Relaxed structures from a DFT study of these cases:
- bis(ethylbenzene)molybdenum adsorbed on a full inhibitor layer of aniline (bound by aniline → C6H6N* + ½ H2; 4.5 per nm²) on bare TiN(100)
- the reaction Mo(PhEt)2 → C16H19Mo* + H* (by C-H scission, on the surface's metal atoms; Mo(PhEt)2 = bis(ethylbenzene)molybdenum) at a full inhibitor layer of aniline (bound by aniline → C6H6N* + ½ H2; 4.5 per nm²) on bare TiN(100)
- the reaction Mo(PhEt)2 → Mo(PhEt)* + PhEt* (Mo(PhEt)2 = bis(ethylbenzene)molybdenum) at a full inhibitor layer of aniline (bound by aniline → C6H6N* + ½ H2; 4.5 per nm²) on bare TiN(100)
- the reaction [C6H6N]* + Mo(PhEt)2 → [C6H6N]Mo(PhEt)* + PhEt (Mo(PhEt)2 = bis(ethylbenzene)molybdenum) at a full inhibitor layer of aniline (bound by aniline → C6H6N* + ½ H2; 4.5 per nm²) on bare TiN(100)
- bis(ethylbenzene)molybdenum adsorbed on a full inhibitor layer of aniline (bound by aniline → C6H6N* + ½ H2; 4.5 per nm²), less one molecule per cell, on bare TiN(100)
- the reaction Mo(PhEt)2 → C16H19Mo* + H* (by C-H scission, on the surface's metal atoms; Mo(PhEt)2 = bis(ethylbenzene)molybdenum) at a full inhibitor layer of aniline (bound by aniline → C6H6N* + ½ H2; 4.5 per nm²), less one molecule per cell, on bare TiN(100)
- the reaction Mo(PhEt)2 → Mo(PhEt)* + PhEt* (Mo(PhEt)2 = bis(ethylbenzene)molybdenum) at a full inhibitor layer of aniline (bound by aniline → C6H6N* + ½ H2; 4.5 per nm²), less one molecule per cell, on bare TiN(100)
- the reaction [C6H6N]* + Mo(PhEt)2 → [C6H6N]Mo(PhEt)* + PhEt (Mo(PhEt)2 = bis(ethylbenzene)molybdenum) at a full inhibitor layer of aniline (bound by aniline → C6H6N* + ½ H2; 4.5 per nm²), less one molecule per cell, on bare TiN(100)

They can include metastable forms and reference structures, such as a clean host or a free molecule. Learned potentials proposed many of the starting structures, and made any amorphous part.

A slab (C64H68MoN88Ti80), relaxed in r2SCAN+rVV10 with the first 80 atoms held:
301
Lattice="13.3585 0 0 0 13.3585 0 0 0 32.5" pbc="T T F"
N 0 0 6
N 6.679 0 6
Ti 4.676 0.668 6
Ti 11.355 0.668 6
N 2.672 1.336 6
N 9.351 1.336 6
Ti 0.668 2.004 6
Ti 7.347 2.004 6
N 5.343 2.672 6
N 12.023 2.672 6
Ti 3.34 3.34 6
Ti 10.019 3.34 6
N 1.336 4.008 6
N 8.015 4.008 6
Ti 6.011 4.676 6
Ti 12.691 4.676 6
N 4.008 5.343 6
N 10.687 5.343 6
Ti 2.004 6.011 6
Ti 8.683 6.011 6
N 0 6.679 6
N 6.679 6.679 6
Ti 4.676 7.347 6
Ti 11.355 7.347 6
N 2.672 8.015 6
N 9.351 8.015 6
Ti 0.668 8.683 6
Ti 7.347 8.683 6
N 5.343 9.351 6
N 12.023 9.351 6
Ti 3.34 10.019 6
Ti 10.019 10.019 6
N 1.336 10.687 6
N 8.015 10.687 6
Ti 6.011 11.355 6
Ti 12.691 11.355 6
N 4.008 12.023 6
N 10.687 12.023 6
Ti 2.004 12.691 6
Ti 8.683 12.691 6
Ti 0 0 8.112
Ti 6.679 0 8.112
N 4.676 0.668 8.112
N 11.355 0.668 8.112
Ti 2.672 1.336 8.112
Ti 9.351 1.336 8.112
N 0.668 2.004 8.112
N 7.347 2.004 8.112
Ti 5.343 2.672 8.112
Ti 12.023 2.672 8.112
N 3.34 3.34 8.112
N 10.019 3.34 8.112
Ti 1.336 4.008 8.112
Ti 8.015 4.008 8.112
N 6.011 4.676 8.112
N 12.691 4.676 8.112
Ti 4.008 5.343 8.112
Ti 10.687 5.343 8.112
N 2.004 6.011 8.112
N 8.683 6.011 8.112
Ti 0 6.679 8.112
Ti 6.679 6.679 8.112
N 4.676 7.347 8.112
N 11.355 7.347 8.112
Ti 2.672 8.015 8.112
Ti 9.351 8.015 8.112
N 0.668 8.683 8.112
N 7.347 8.683 8.112
Ti 5.343 9.351 8.112
Ti 12.023 9.351 8.112
N 3.34 10.019 8.112
N 10.019 10.019 8.112
Ti 1.336 10.687 8.112
Ti 8.015 10.687 8.112
N 6.011 11.355 8.112
N 12.691 11.355 8.112
Ti 4.008 12.023 8.112
Ti 10.687 12.023 8.112
N 2.004 12.691 8.112
N 8.683 12.691 8.112
Ti 4.702 0.652 10.219
Ti 11.379 0.651 10.222
N 2.679 1.33 10.237
N 9.357 1.329 10.237
Ti 0.67 2.004 10.229
Ti 7.35 2.003 10.232
N 5.338 2.678 10.241
N 12.017 2.677 10.241
Ti 3.313 3.355 10.221
Ti 9.991 3.354 10.222
Ti 6.056 4.686 10.23
Ti 12.735 4.686 10.229
N 4.007 5.343 10.248
N 10.686 5.343 10.248
Ti 1.961 6.005 10.221
Ti 8.64 6.004 10.221
Ti 4.698 7.331 10.222
Ti 11.379 7.331 10.221
N 2.677 8.008 10.236
N 9.357 8.009 10.237
Ti 0.67 8.682 10.232
Ti 7.349 8.682 10.231
N 5.338 9.357 10.241
N 12.017 9.357 10.241
Ti 3.311 10.032 10.222
Ti 9.99 10.035 10.223
Ti 6.057 11.366 10.231
Ti 12.735 11.365 10.23
N 4.008 12.022 10.247
N 10.687 12.022 10.249
Ti 1.962 12.682 10.22
Ti 8.64 12.683 10.223
N 6.677 0.006 10.26
N 13.357 0.006 10.258
N 1.339 4.002 10.254
N 8.018 4.001 10.256
N 6.676 6.686 10.259
N 13.356 6.686 10.259
N 1.338 10.68 10.256
N 8.018 10.681 10.256
Ti 2.668 1.342 12.22
Ti 9.344 1.342 12.224
Ti 5.352 2.665 12.224
Ti 12.032 2.663 12.224
Ti 4.001 5.346 12.238
Ti 10.68 5.344 12.237
Ti 2.66 8.02 12.226
Ti 9.343 8.021 12.223
Ti 5.352 9.343 12.223
Ti 12.032 9.343 12.224
Ti 4 12.025 12.235
Ti 10.681 12.025 12.24
N 4.645 0.669 12.325
N 11.327 0.668 12.329
N 0.674 2.007 12.327
N 7.35 2.007 12.334
N 3.362 3.33 12.337
N 10.041 3.33 12.336
N 6.004 4.679 12.343
N 12.683 4.678 12.341
N 2.014 6.016 12.323
N 8.695 6.016 12.324
N 4.645 7.348 12.327
N 11.324 7.347 12.327
N 0.67 8.685 12.333
N 7.35 8.686 12.33
N 3.362 10.012 12.332
N 10.04 10.011 12.338
N 6.005 11.358 12.344
N 12.686 11.357 12.343
N 2.018 12.695 12.324
N 8.694 12.696 12.328
Ti 1.37 3.999 12.526
Ti 8.049 4.003 12.532
Ti 6.651 6.668 12.517
Ti 13.327 6.666 12.516
Ti 1.37 10.683 12.531
Ti 8.048 10.682 12.534
Ti 6.648 13.348 12.52
Ti 13.336 13.346 12.502
H 9.537 8.438 14.448
H 2.944 8.489 14.387
N 6.566 0.186 14.496
N 13.294 0.197 14.478
H 2.786 1.718 14.517
H 9.472 1.736 14.457
N 1.435 4.059 14.49
N 8.119 4.062 14.5
N 13.26 6.847 14.491
N 6.596 6.866 14.488
N 1.444 10.717 14.504
N 8.105 10.721 14.503
H 5.186 4.587 14.626
H 11.831 4.577 14.612
H 5.124 11.285 14.609
H 11.876 11.288 14.605
H 0.483 1.009 14.756
H 7.116 0.997 14.777
H 1.052 4.959 14.78
H 7.747 4.96 14.808
H 0.459 7.652 14.774
H 7.142 7.68 14.763
H 1.051 11.594 14.841
H 7.708 11.604 14.821
C 9.111 2.047 15.436
C 2.509 8.704 15.362
C 9.153 8.725 15.426
C 2.442 2.074 15.487
C 11.892 5.124 15.548
C 1.782 9.898 15.547
C 11.892 11.861 15.527
C 1.765 3.307 15.583
C 8.44 3.278 15.573
C 5.246 5.139 15.559
C 5.966 6.349 15.598
C 12.617 6.331 15.594
C 8.444 9.934 15.57
C 5.201 11.82 15.551
C 5.932 13.024 15.6
C 12.624 13.066 15.571
H 3.371 6.944 16.221
H 9.925 0.305 16.368
H 10.016 7 16.352
C 2.823 7.858 16.415
H 3.283 0.38 16.49
C 9.421 1.25 16.526
C 9.481 7.929 16.513
C 2.765 1.324 16.61
H 10.856 3.611 16.647
H 4.192 10.288 16.649
H 10.788 10.39 16.617
H 4.208 3.634 16.667
C 4.716 4.589 16.718
C 11.365 4.564 16.704
C 4.698 11.242 16.709
C 11.302 11.341 16.67
C 12.7 0.38 16.809
C 6.079 7.002 16.843
C 12.73 6.975 16.843
C 6.056 0.3 16.855
H 6.579 1.248 16.913
H 13.244 1.317 16.867
C 8.122 3.681 16.89
C 1.445 3.757 16.883
H 6.604 7.949 16.89
H 13.258 7.92 16.896
C 1.43 10.222 16.878
C 8.109 10.317 16.889
H 7.624 4.634 17.039
H 0.941 4.71 16.997
H 7.582 11.253 17.042
H 0.892 11.147 17.061
C 2.454 8.193 17.712
C 9.095 1.668 17.812
C 9.139 8.327 17.8
C 2.44 1.791 17.88
C 4.856 5.235 17.941
C 11.51 5.2 17.933
C 1.771 9.387 17.93
C 4.872 11.857 17.945
C 11.385 12.017 17.882
C 12.089 13.219 17.934
C 8.45 2.893 17.979
C 1.78 3.014 17.999
C 5.537 6.449 17.989
C 12.192 6.413 17.988
C 8.459 9.531 17.973
C 5.542 13.078 18.002
H 2.702 7.534 18.534
H 9.399 7.702 18.646
H 9.338 1.043 18.663
H 2.7 1.215 18.759
H 4.438 4.794 18.839
H 11.093 4.755 18.829
H 4.499 11.379 18.842
H 10.903 11.609 18.763
H 12.173 0.402 18.869
H 12.307 6.934 18.933
H 5.645 6.979 18.93
H 1.491 9.668 18.938
H 5.673 0.229 18.952
H 8.193 3.242 18.974
H 1.523 3.407 18.977
H 8.185 9.863 18.97
H 0.136 11.77 19.429
H 2.51 12.496 19.44
H 12.251 9.483 19.598
H 13.155 1.959 20.156
C 0.721 11.668 20.334
C 2.072 12.091 20.343
H 11.068 0.489 20.627
H 10.905 8.971 20.614
C 11.937 9.327 20.633
H 2.119 2.44 20.925
H 10.66 2.937 20.898
H 11.427 11.391 20.986
H 12.564 8.541 21.061
C 0.077 1.747 21.183
H 9.21 2.013 21.298
C 12.058 10.622 21.44
C 0.118 11.117 21.495
C 2.842 11.97 21.525
H 3.871 12.308 21.539
C 11.067 0.932 21.627
C 1.394 2.031 21.619
C 10.238 2.218 21.604
Mo 0.972 13.185 22.015
C 12.481 1.177 22.072
H 10.605 0.199 22.294
H 11.69 10.471 22.458
H 10.216 2.687 22.589
C 0.9 11.005 22.676
C 2.253 11.428 22.694
C 1.783 1.736 22.947
H 2.799 1.925 23.271
C 12.881 0.901 23.406
H 0.451 10.596 23.574
H 2.831 11.35 23.607
C 0.844 1.168 23.844
H 12.171 0.443 24.086
H 1.139 0.921 24.857

A slab (C64H68MoN88Ti80), relaxed in r2SCAN+rVV10 with the first 80 atoms held:
301
Lattice="13.3585 0 0 0 13.3585 0 0 0 32.5" pbc="T T F"
N 0 0 6
N 6.679 0 6
Ti 4.676 0.668 6
Ti 11.355 0.668 6
N 2.672 1.336 6
N 9.351 1.336 6
Ti 0.668 2.004 6
Ti 7.347 2.004 6
N 5.343 2.672 6
N 12.023 2.672 6
Ti 3.34 3.34 6
Ti 10.019 3.34 6
N 1.336 4.008 6
N 8.015 4.008 6
Ti 6.011 4.676 6
Ti 12.691 4.676 6
N 4.008 5.343 6
N 10.687 5.343 6
Ti 2.004 6.011 6
Ti 8.683 6.011 6
N 0 6.679 6
N 6.679 6.679 6
Ti 4.676 7.347 6
Ti 11.355 7.347 6
N 2.672 8.015 6
N 9.351 8.015 6
Ti 0.668 8.683 6
Ti 7.347 8.683 6
N 5.343 9.351 6
N 12.023 9.351 6
Ti 3.34 10.019 6
Ti 10.019 10.019 6
N 1.336 10.687 6
N 8.015 10.687 6
Ti 6.011 11.355 6
Ti 12.691 11.355 6
N 4.008 12.023 6
N 10.687 12.023 6
Ti 2.004 12.691 6
Ti 8.683 12.691 6
Ti 0 0 8.112
Ti 6.679 0 8.112
N 4.676 0.668 8.112
N 11.355 0.668 8.112
Ti 2.672 1.336 8.112
Ti 9.351 1.336 8.112
N 0.668 2.004 8.112
N 7.347 2.004 8.112
Ti 5.343 2.672 8.112
Ti 12.023 2.672 8.112
N 3.34 3.34 8.112
N 10.019 3.34 8.112
Ti 1.336 4.008 8.112
Ti 8.015 4.008 8.112
N 6.011 4.676 8.112
N 12.691 4.676 8.112
Ti 4.008 5.343 8.112
Ti 10.687 5.343 8.112
N 2.004 6.011 8.112
N 8.683 6.011 8.112
Ti 0 6.679 8.112
Ti 6.679 6.679 8.112
N 4.676 7.347 8.112
N 11.355 7.347 8.112
Ti 2.672 8.015 8.112
Ti 9.351 8.015 8.112
N 0.668 8.683 8.112
N 7.347 8.683 8.112
Ti 5.343 9.351 8.112
Ti 12.023 9.351 8.112
N 3.34 10.019 8.112
N 10.019 10.019 8.112
Ti 1.336 10.687 8.112
Ti 8.015 10.687 8.112
N 6.011 11.355 8.112
N 12.691 11.355 8.112
Ti 4.008 12.023 8.112
Ti 10.687 12.023 8.112
N 2.004 12.691 8.112
N 8.683 12.691 8.112
Ti 4.701 0.652 10.221
Ti 11.378 0.651 10.222
N 2.679 1.329 10.237
N 9.357 1.329 10.237
Ti 0.67 2.003 10.23
Ti 7.35 2.003 10.232
N 5.339 2.678 10.241
N 12.017 2.677 10.241
Ti 3.313 3.355 10.222
Ti 9.991 3.354 10.222
Ti 6.056 4.686 10.23
Ti 12.735 4.686 10.229
N 4.008 5.343 10.248
N 10.687 5.343 10.248
Ti 1.961 6.005 10.221
Ti 8.64 6.004 10.221
Ti 4.699 7.331 10.222
Ti 11.379 7.331 10.221
N 2.678 8.009 10.237
N 9.357 8.009 10.237
Ti 0.67 8.682 10.231
Ti 7.349 8.682 10.231
N 5.338 9.357 10.241
N 12.017 9.357 10.241
Ti 3.311 10.033 10.222
Ti 9.99 10.034 10.223
Ti 6.056 11.366 10.23
Ti 12.735 11.365 10.23
N 4.008 12.022 10.248
N 10.687 12.022 10.248
Ti 1.962 12.682 10.22
Ti 8.64 12.684 10.222
N 6.677 0.006 10.26
N 13.356 0.006 10.258
N 1.339 4.002 10.254
N 8.018 4.001 10.256
N 6.676 6.686 10.259
N 13.356 6.686 10.259
N 1.338 10.681 10.256
N 8.018 10.681 10.256
Ti 2.667 1.342 12.221
Ti 9.343 1.341 12.224
Ti 5.353 2.665 12.225
Ti 12.032 2.663 12.224
Ti 4.001 5.345 12.238
Ti 10.68 5.345 12.237
Ti 2.661 8.02 12.225
Ti 9.343 8.021 12.223
Ti 5.352 9.343 12.224
Ti 12.032 9.343 12.224
Ti 4.001 12.025 12.237
Ti 10.681 12.025 12.238
N 4.647 0.669 12.328
N 11.327 0.668 12.329
N 0.673 2.007 12.327
N 7.351 2.007 12.332
N 3.361 3.331 12.338
N 10.041 3.331 12.335
N 6.005 4.679 12.344
N 12.683 4.678 12.342
N 2.015 6.017 12.323
N 8.695 6.016 12.324
N 4.646 7.348 12.327
N 11.324 7.348 12.327
N 0.67 8.685 12.331
N 7.35 8.685 12.33
N 3.361 10.012 12.335
N 10.04 10.011 12.338
N 6.005 11.358 12.344
N 12.686 11.357 12.343
N 2.017 12.695 12.325
N 8.694 12.696 12.327
Ti 1.369 4 12.524
Ti 8.05 4.003 12.532
Ti 6.651 6.668 12.517
Ti 13.327 6.667 12.517
Ti 1.369 10.681 12.534
Ti 8.048 10.681 12.533
Ti 6.649 13.348 12.519
Ti 13.334 13.347 12.505
H 9.559 1.771 14.447
H 2.92 8.465 14.414
N 6.586 0.186 14.495
N 13.293 0.194 14.481
H 2.813 1.741 14.496
N 1.427 4.058 14.49
N 8.124 4.052 14.499
N 6.596 6.867 14.488
N 13.261 6.854 14.491
H 9.545 8.445 14.454
N 1.431 10.707 14.503
N 8.102 10.721 14.501
H 5.175 4.595 14.628
H 11.826 4.587 14.625
H 5.111 11.305 14.612
H 11.808 11.321 14.594
H 0.499 0.994 14.761
H 7.153 0.985 14.776
H 7.733 4.938 14.816
H 1.034 4.951 14.785
H 0.461 7.66 14.769
H 7.147 7.679 14.762
H 1.03 11.583 14.835
H 7.702 11.603 14.816
C 9.169 2.055 15.423
C 2.498 8.706 15.389
C 9.154 8.73 15.43
C 2.469 2.085 15.47
C 11.882 11.864 15.532
C 1.773 3.306 15.577
C 8.462 3.266 15.567
C 5.242 5.146 15.562
C 11.894 5.137 15.559
C 12.623 6.343 15.598
C 5.968 6.353 15.599
C 1.768 9.9 15.556
C 8.438 9.936 15.57
C 5.19 11.845 15.551
C 5.944 13.035 15.6
C 12.651 13.045 15.583
H 3.372 6.967 16.279
H 10.026 0.329 16.351
H 10.023 7.012 16.363
H 3.356 0.407 16.457
C 9.491 1.258 16.511
C 2.821 7.882 16.458
C 9.482 7.937 16.52
C 2.822 1.341 16.586
H 4.129 10.347 16.646
H 10.773 10.395 16.618
H 4.206 3.643 16.673
H 10.861 3.631 16.67
C 4.716 4.596 16.722
C 11.372 4.583 16.72
C 4.658 11.289 16.706
C 11.322 11.325 16.681
C 12.8 0.312 16.839
C 6.087 7.005 16.844
C 12.743 6.991 16.845
C 6.08 0.308 16.855
H 0.019 1.228 16.904
H 6.63 1.24 16.913
C 1.453 3.743 16.882
C 8.125 3.65 16.885
H 13.273 7.935 16.892
H 6.614 7.95 16.89
C 1.414 10.243 16.881
C 8.093 10.318 16.886
H 7.602 4.588 17.038
H 0.93 4.685 17.004
H 7.559 11.25 17.035
H 0.866 11.165 17.05
C 9.142 1.654 17.797
C 2.458 8.24 17.75
C 9.132 8.335 17.805
C 2.508 1.8 17.861
C 4.864 5.239 17.946
C 11.524 5.222 17.946
C 1.765 9.433 17.948
C 4.826 11.909 17.94
C 11.482 11.952 17.912
C 8.465 2.861 17.97
C 1.819 3.005 17.992
C 12.209 6.435 17.994
C 5.549 6.452 17.993
C 8.442 9.536 17.973
C 5.537 13.107 17.999
C 12.232 13.125 17.976
H 9.39 1.025 18.643
H 2.716 7.599 18.584
H 2.8 1.234 18.736
H 9.391 7.715 18.654
H 4.451 4.798 18.845
H 11.112 4.779 18.845
H 4.413 11.457 18.834
H 11.027 11.527 18.8
H 5.676 0.259 18.947
H 12.398 0.26 18.927
H 5.664 6.981 18.933
H 12.329 6.959 18.936
H 8.19 3.193 18.965
H 1.564 3.387 18.975
H 1.488 9.737 18.952
H 8.161 9.866 18.968
H 1.538 12.702 19.055
H 13.014 11.373 19.991
C 1.584 12.352 20.08
H 12.868 2.161 20.158
H 10.92 0.504 20.347
H 3.519 13.245 20.489
C 0.511 11.6 20.617
H 10.17 2.807 20.95
C 2.703 12.655 20.889
H 13.041 8.697 21.001
H 8.847 1.652 21.133
C 13.102 1.902 21.186
H 1.691 2.869 21.151
C 10.822 0.786 21.398
C 9.826 1.941 21.519
C 0.981 2.311 21.749
H 10.444 13.267 21.929
Mo 0.832 0.053 21.962
C 12.169 1.154 21.955
C 0.539 11.136 21.957
C 12.996 8.805 22.087
H 11.835 10.625 22.065
C 2.741 12.213 22.234
H 12.184 8.178 22.457
H 0.576 8.425 22.497
C 12.785 10.27 22.475
H 9.708 2.248 22.56
C 1.666 11.452 22.761
H 3.588 12.462 22.862
C 1.298 1.978 23.087
C 12.508 0.815 23.291
H 2.25 2.274 23.509
H 12.722 10.367 23.562
H 1.693 11.121 23.793
H 11.813 0.226 23.879
C 0.385 1.22 23.858
H 0.632 0.941 24.875

A slab (C58H62MoN87Ti80), relaxed in r2SCAN+rVV10 with the first 80 atoms held:
288
Lattice="13.3585 0 0 0 13.3585 0 0 0 32.5" pbc="T T F"
N 0 0 6
N 6.679 0 6
Ti 4.676 0.668 6
Ti 11.355 0.668 6
N 2.672 1.336 6
N 9.351 1.336 6
Ti 0.668 2.004 6
Ti 7.347 2.004 6
N 5.343 2.672 6
N 12.023 2.672 6
Ti 3.34 3.34 6
Ti 10.019 3.34 6
N 1.336 4.008 6
N 8.015 4.008 6
Ti 6.011 4.676 6
Ti 12.691 4.676 6
N 4.008 5.343 6
N 10.687 5.343 6
Ti 2.004 6.011 6
Ti 8.683 6.011 6
N 0 6.679 6
N 6.679 6.679 6
Ti 4.676 7.347 6
Ti 11.355 7.347 6
N 2.672 8.015 6
N 9.351 8.015 6
Ti 0.668 8.683 6
Ti 7.347 8.683 6
N 5.343 9.351 6
N 12.023 9.351 6
Ti 3.34 10.019 6
Ti 10.019 10.019 6
N 1.336 10.687 6
N 8.015 10.687 6
Ti 6.011 11.355 6
Ti 12.691 11.355 6
N 4.008 12.023 6
N 10.687 12.023 6
Ti 2.004 12.691 6
Ti 8.683 12.691 6
Ti 0 0 8.112
Ti 6.679 0 8.112
N 4.676 0.668 8.112
N 11.355 0.668 8.112
Ti 2.672 1.336 8.112
Ti 9.351 1.336 8.112
N 0.668 2.004 8.112
N 7.347 2.004 8.112
Ti 5.343 2.672 8.112
Ti 12.023 2.672 8.112
N 3.34 3.34 8.112
N 10.019 3.34 8.112
Ti 1.336 4.008 8.112
Ti 8.015 4.008 8.112
N 6.011 4.676 8.112
N 12.691 4.676 8.112
Ti 4.008 5.343 8.112
Ti 10.687 5.343 8.112
N 2.004 6.011 8.112
N 8.683 6.011 8.112
Ti 0 6.679 8.112
Ti 6.679 6.679 8.112
N 4.676 7.347 8.112
N 11.355 7.347 8.112
Ti 2.672 8.015 8.112
Ti 9.351 8.015 8.112
N 0.668 8.683 8.112
N 7.347 8.683 8.112
Ti 5.343 9.351 8.112
Ti 12.023 9.351 8.112
N 3.34 10.019 8.112
N 10.019 10.019 8.112
Ti 1.336 10.687 8.112
Ti 8.015 10.687 8.112
N 6.011 11.355 8.112
N 12.691 11.355 8.112
Ti 4.008 12.023 8.112
Ti 10.687 12.023 8.112
N 2.004 12.691 8.112
N 8.683 12.691 8.112
N 13.357 0.006 10.243
Ti 4.687 0.658 10.231
Ti 11.349 0.663 10.231
N 9.351 1.331 10.237
Ti 0.689 2.023 10.217
Ti 7.354 1.992 10.236
N 5.341 2.678 10.243
N 12.019 2.678 10.239
Ti 3.314 3.345 10.235
Ti 9.986 3.357 10.222
Ti 6.056 4.688 10.233
Ti 12.725 4.685 10.22
N 4.008 5.344 10.248
N 10.687 5.344 10.239
Ti 1.962 6.012 10.227
Ti 8.644 6.003 10.219
Ti 4.7 7.337 10.223
Ti 11.39 7.331 10.221
N 2.679 8.009 10.242
N 9.36 8.009 10.233
Ti 0.673 8.679 10.223
Ti 7.345 8.676 10.226
N 5.336 9.36 10.242
N 12.015 9.353 10.238
Ti 3.305 10.034 10.234
Ti 9.982 10.04 10.217
Ti 12.731 11.339 10.218
Ti 6.055 11.366 10.239
N 10.688 12.023 10.244
Ti 1.994 12.688 10.232
Ti 8.643 12.685 10.217
N 6.673 0.004 10.262
N 2.679 1.333 10.254
N 1.338 4.011 10.258
N 8.015 3.999 10.259
N 0 6.683 10.255
N 6.678 6.684 10.261
N 1.338 10.685 10.256
N 8.014 10.682 10.255
N 4.013 12.021 10.25
Ti 9.352 1.333 12.238
Ti 5.354 2.664 12.226
Ti 12.032 2.658 12.219
Ti 10.69 5.332 12.237
Ti 4.006 5.351 12.235
Ti 2.66 8.021 12.238
Ti 9.353 8.017 12.205
Ti 5.355 9.345 12.225
Ti 12.032 9.359 12.228
Ti 3.984 12.032 12.247
Ti 10.689 12.031 12.228
Ti 13.354 13.354 12.237
N 4.651 0.67 12.336
Ti 2.658 1.354 12.296
N 0.657 1.99 12.294
N 7.349 1.991 12.323
N 10.036 3.337 12.329
N 3.357 3.355 12.35
N 12.668 4.672 12.321
N 8.703 6.017 12.322
N 4.655 7.352 12.337
N 11.345 7.362 12.324
N 0.668 8.675 12.297
N 7.355 8.677 12.31
N 10.03 10.018 12.327
N 8.702 12.698 12.312
N 11.357 0.669 12.389
N 6.013 4.681 12.359
N 2.012 6.023 12.354
N 3.348 10.023 12.361
N 6.018 11.349 12.363
N 12.675 11.364 12.354
N 1.999 12.697 12.35
Ti 1.353 4.029 12.477
Ti 8.044 3.996 12.517
Ti 6.665 6.674 12.501
Ti 13.322 6.686 12.519
Ti 1.338 10.675 12.508
Ti 8.06 10.661 12.545
Ti 6.656 13.339 12.521
H 9.921 1.965 14.332
H 10.603 6.32 14.28
H 3.121 8.732 14.4
N 6.606 0.143 14.505
N 1.163 3.816 14.48
N 8.054 3.905 14.499
N 13.275 6.658 14.495
N 6.699 6.917 14.499
N 1.135 10.548 14.488
N 8.189 10.692 14.504
H 4.98 4.863 14.583
H 10.152 8.835 14.621
H 5.129 11.246 14.593
H 3.381 2.412 14.657
H 7.172 0.938 14.795
H 0.329 4.304 14.801
H 7.282 7.71 14.756
H 0.437 11.202 14.831
H 7.51 11.391 14.8
H 7.462 4.641 14.876
H 0.836 6.846 14.892
C 2.499 1.876 14.996
C 1.27 2.577 15.047
C 9.439 2.067 15.301
C 11.02 6.114 15.261
C 2.564 8.766 15.335
H 3.584 0.108 15.526
C 2.622 0.601 15.539
C 8.515 3.113 15.511
C 12.395 6.324 15.493
C 10.069 9.48 15.491
C 1.551 9.735 15.501
C 9.06 10.461 15.544
C 5.253 11.75 15.547
C 0.174 1.92 15.65
C 5.211 5.3 15.551
C 6.124 6.378 15.618
C 6.004 12.942 15.608
H 12.578 2.439 15.714
H 10.566 0.449 16.125
H 9.083 5.772 16.076
C 1.533 13.328 16.124
C 0.312 0.641 16.173
H 3.805 7.28 16.237
C 9.877 1.258 16.341
C 10.137 5.867 16.3
C 3.008 7.992 16.4
H 11.706 8.525 16.478
C 10.946 9.293 16.548
H 1.65 12.34 16.549
H 12.812 0.163 16.638
H 3.943 3.937 16.605
H 4.153 10.259 16.614
C 4.648 4.758 16.697
C 4.717 11.179 16.695
C 8.962 11.218 16.732
C 8.09 3.319 16.846
C 12.835 6.208 16.83
C 0.995 9.854 16.797
H 8.183 11.968 16.811
C 6.163 0.176 16.878
C 6.439 6.874 16.905
H 0.185 10.561 16.949
H 6.734 1.094 16.951
H 0.529 6.367 17.041
H 7.134 7.705 16.986
H 7.387 4.12 17.05
H 1.308 3.709 17.446
C 9.444 1.479 17.642
C 10.588 5.78 17.61
C 2.477 8.163 17.673
C 10.847 10.063 17.701
C 9.838 11.02 17.785
C 8.555 2.528 17.879
C 11.948 5.946 17.86
C 1.459 9.096 17.856
C 4.907 11.766 17.939
C 4.98 5.255 17.954
C 5.879 6.319 18.041
C 5.639 12.949 18.017
H 12.915 2.248 18.447
H 9.892 5.59 18.418
H 9.784 0.844 18.452
H 4.335 2.125 18.548
C 1.03 3.834 18.485
H 2.863 7.588 18.505
H 11.529 9.897 18.527
H 2.609 0.354 18.649
H 9.724 11.616 18.685
H 4.543 4.822 18.844
H 2.406 5.467 18.831
H 1.016 9.233 18.837
H 4.497 11.306 18.83
H 8.2 2.721 18.886
H 12.326 5.876 18.874
H 1.248 11.94 18.922
H 5.806 0.063 18.978
H 6.146 6.725 19.011
C 0.036 3.005 19.056
H 0.109 13.276 19.075
C 1.65 4.832 19.274
C 3.852 1.906 19.493
C 2.866 0.888 19.556
C 0.533 12.416 19.595
H 10.377 3.309 19.848
H 13.091 11.698 19.783
Mo 1.94 2.819 20.303
C 13.031 3.136 20.421
H 11.857 1.361 20.46
H 4.938 3.422 20.606
C 1.292 4.985 20.634
C 4.191 2.639 20.655
C 2.205 0.589 20.779
C 10.584 3.056 20.889
C 1.19 12.841 20.9
C 11.917 2.312 20.997
C 0.317 4.131 21.207
H 1.781 5.736 21.243
H 9.758 2.449 21.265
H 1.685 11.973 21.355
H 10.614 3.986 21.461
H 0.427 13.16 21.617
C 2.54 1.351 21.931
C 3.525 2.369 21.875
H 12.135 2.078 22.043
H 0.055 4.232 22.255
H 3.758 2.948 22.761
H 2.023 1.154 22.863
